Relaxed crystal structures

GeO(SO4) (C2/c), relaxed in r2SCAN:
{"group": "C2/c", "cell": {"a": 6.563, "b": 7.957, "c": 6.519, "beta": 114.16}, "sites": [["Ge", "4b", 0, 0.5, 0], ["S", "4e", 0, 0.1682, 0.25], ["O", "4e", 0, 0.5811, 0.25], ["O", "8f", 0.177, 0.0607, 0.4077], ["O", "8f", 0.0944, 0.2744, 0.124]]}

TaO(PO4) (P212121), relaxed in r2SCAN:
{"group": "P2_12_12_1", "cell": {"a": 11.291, "b": 5.321, "c": 6.683}, "sites": [["Ta", "4a", 0.0627, 0.2418, 0.4176], ["P", "4a", 0.1542, 0.7318, 0.7202], ["O", "4a", 0.0101, 0.5264, 0.272], ["O", "4a", 0.2847, 0.7666, 0.776], ["O", "4a", 0.081, 0.746, 0.9127], ["O", "4a", 0.1386, 0.4752, 0.6233], ["O", "4a", 0.1179, 0.9426, 0.5793]]}

TaO(PO4) (P4/n), relaxed in r2SCAN:
{"group": "P4/n", "origin": 2, "cell": {"a": 6.447, "c": 3.99}, "sites": [["Ta", "2c", 0.25, 0.25, 0.2345], ["P", "2b", 0.25, 0.75, 0.5], ["O", "2c", 0.25, 0.25, 0.7787], ["O", "8g", 0.2632, 0.5559, 0.2819]]}

TaO(PO4) (Cmcm), relaxed in r2SCAN:
{"group": "Cmcm", "cell": {"a": 6.406, "b": 12.088, "c": 5.363}, "sites": [["Ta", "4c", 0, 0.1107, 0.25], ["P", "4c", 0, 0.6988, 0.25], ["O", "4a", 0, 0, 0], ["O", "8f", 0, 0.2304, 0.5156], ["O", "8g", 0.1922, 0.6232, 0.25]]}

SbO(PO4) (C2/c), relaxed in r2SCAN:
{"group": "C2/c", "cell": {"a": 6.791, "b": 8.091, "c": 7.062, "beta": 116}, "sites": [["Sb", "4b", 0, 0.5, 0], ["P", "4e", 0, 0.1681, 0.25], ["O", "4e", 0, 0.5911, 0.25], ["O", "8f", 0.1833, 0.0579, 0.4038], ["O", "8f", 0.0914, 0.2767, 0.1281]]}

TaO(PO4) (Pna21), relaxed in r2SCAN:
{"group": "Pna2_1", "cell": {"a": 11.323, "b": 6.705, "c": 5.345}, "sites": [["Ta", "4a", 0.0627, 0.1684, 0.25], ["P", "4a", 0.1541, 0.4717, 0.7407], ["O", "4a", 0.0046, 0.0159, 0.5217], ["O", "4a", 0.2849, 0.5283, 0.7568], ["O", "4a", 0.0813, 0.664, 0.7512], ["O", "4a", 0.1331, 0.3684, 0.4914], ["O", "4a", 0.1229, 0.3373, 0.9602]]}

TaO(PO4) (Pnma), relaxed in r2SCAN:
{"group": "Pnma", "cell": {"a": 5.315, "b": 6.406, "c": 11.965}, "sites": [["Ta", "4c", 0.2415, 0.25, 0.1394], ["P", "4c", 0.2327, 0.25, 0.5515], ["O", "4c", 0.0281, 0.25, 0.2657], ["O", "4c", 0.4418, 0.25, 0.4645], ["O", "4c", 0.4745, 0.25, 0.0033], ["O", "8d", 0.2409, 0.5578, 0.1271]]}
